Relaxed structures: R-3 CrBr3(0001) on Pnnm FeSe2(001)

3 cells of CrBr3(0001) on 4 of FeSe2(001), with [1-100] along [210]; the film is strained by +4.9% and +0.6% in the plane and −3.0% along its normal. The learned potential PET-MAD placed the film on the substrate, for up to three pairs of terminations. DFT then relaxed up to 6 Å on each side of the interface, with the rest of the substrate held and the rest of the film rigid, and the same atoms of each slab alone.

The strained slab of R-3 CrBr3(0001) alone (54 Br and 18 Cr atoms), relaxed in r2SCAN+rVV10:
72
Lattice="9.5407 5.745 0 -9.5407 5.745 0 0 0 28" pbc="T T F"
Br 0.488 0.876 6.635
Br -5.869 5.032 6.635
Br 0.491 5.031 6.634
Br 6.851 5.031 6.634
Br -2.691 6.621 6.633
Br 3.666 6.621 6.633
Br -2.895 2.957 6.651
Br 3.465 2.958 6.653
Br 0.288 8.702 6.654
Cr -6.99 6.802 8.049
Cr -0.628 6.801 8.049
Cr 5.73 6.801 8.047
Cr -3.809 4.854 8.053
Cr 2.55 4.855 8.054
Cr -0.63 10.598 8.053
Br -4.735 2.951 9.444
Br 1.624 2.951 9.446
Br -1.557 8.695 9.444
Br -8.1 5.025 9.461
Br -1.738 5.024 9.462
Br 4.621 5.025 9.462
Br -4.925 6.636 9.461
Br 1.435 6.637 9.462
Br 7.794 6.636 9.459
Br 0.318 1.046 12.608
Br -2.684 3.058 12.608
Br 3.677 3.058 12.608
Br -5.872 4.763 12.608
Br 0.488 4.763 12.608
Br 6.849 4.763 12.608
Br -2.862 6.791 12.608
Br 3.498 6.791 12.608
Br 0.497 8.803 12.608
Cr -0.626 2.956 14.004
Cr -3.806 4.871 13.996
Cr 2.554 4.871 13.996
Cr -3.806 8.7 14.004
Cr 2.554 8.7 14.004
Cr -0.626 10.616 13.996
Br -1.57 1.035 15.391
Br -4.92 3.063 15.391
Br 1.44 3.063 15.391
Br -1.748 4.768 15.391
Br 4.612 4.768 15.391
Br -4.75 6.78 15.391
Br 1.611 6.78 15.391
Br -1.74 8.808 15.391
Br 1.432 10.513 15.391
Br 0.497 1.143 18.546
Br -2.692 2.848 18.546
Br 3.668 2.848 18.546
Br -6.043 4.876 18.546
Br 0.318 4.876 18.546
Br 6.678 4.876 18.546
Br -2.684 6.888 18.546
Br 3.677 6.888 18.546
Br 0.488 8.593 18.546
Cr -0.626 2.956 19.934
Cr -6.986 6.786 19.942
Cr -0.626 6.785 19.942
Cr 5.735 6.785 19.942
Cr -3.806 8.7 19.934
Cr 2.554 8.7 19.934
Br -1.74 1.148 21.329
Br 1.432 2.853 21.329
Br -7.93 4.865 21.329
Br -1.57 4.865 21.329
Br 4.791 4.865 21.329
Br -4.92 6.893 21.329
Br 1.441 6.893 21.329
Br -1.748 8.598 21.329
Br 4.612 8.598 21.329
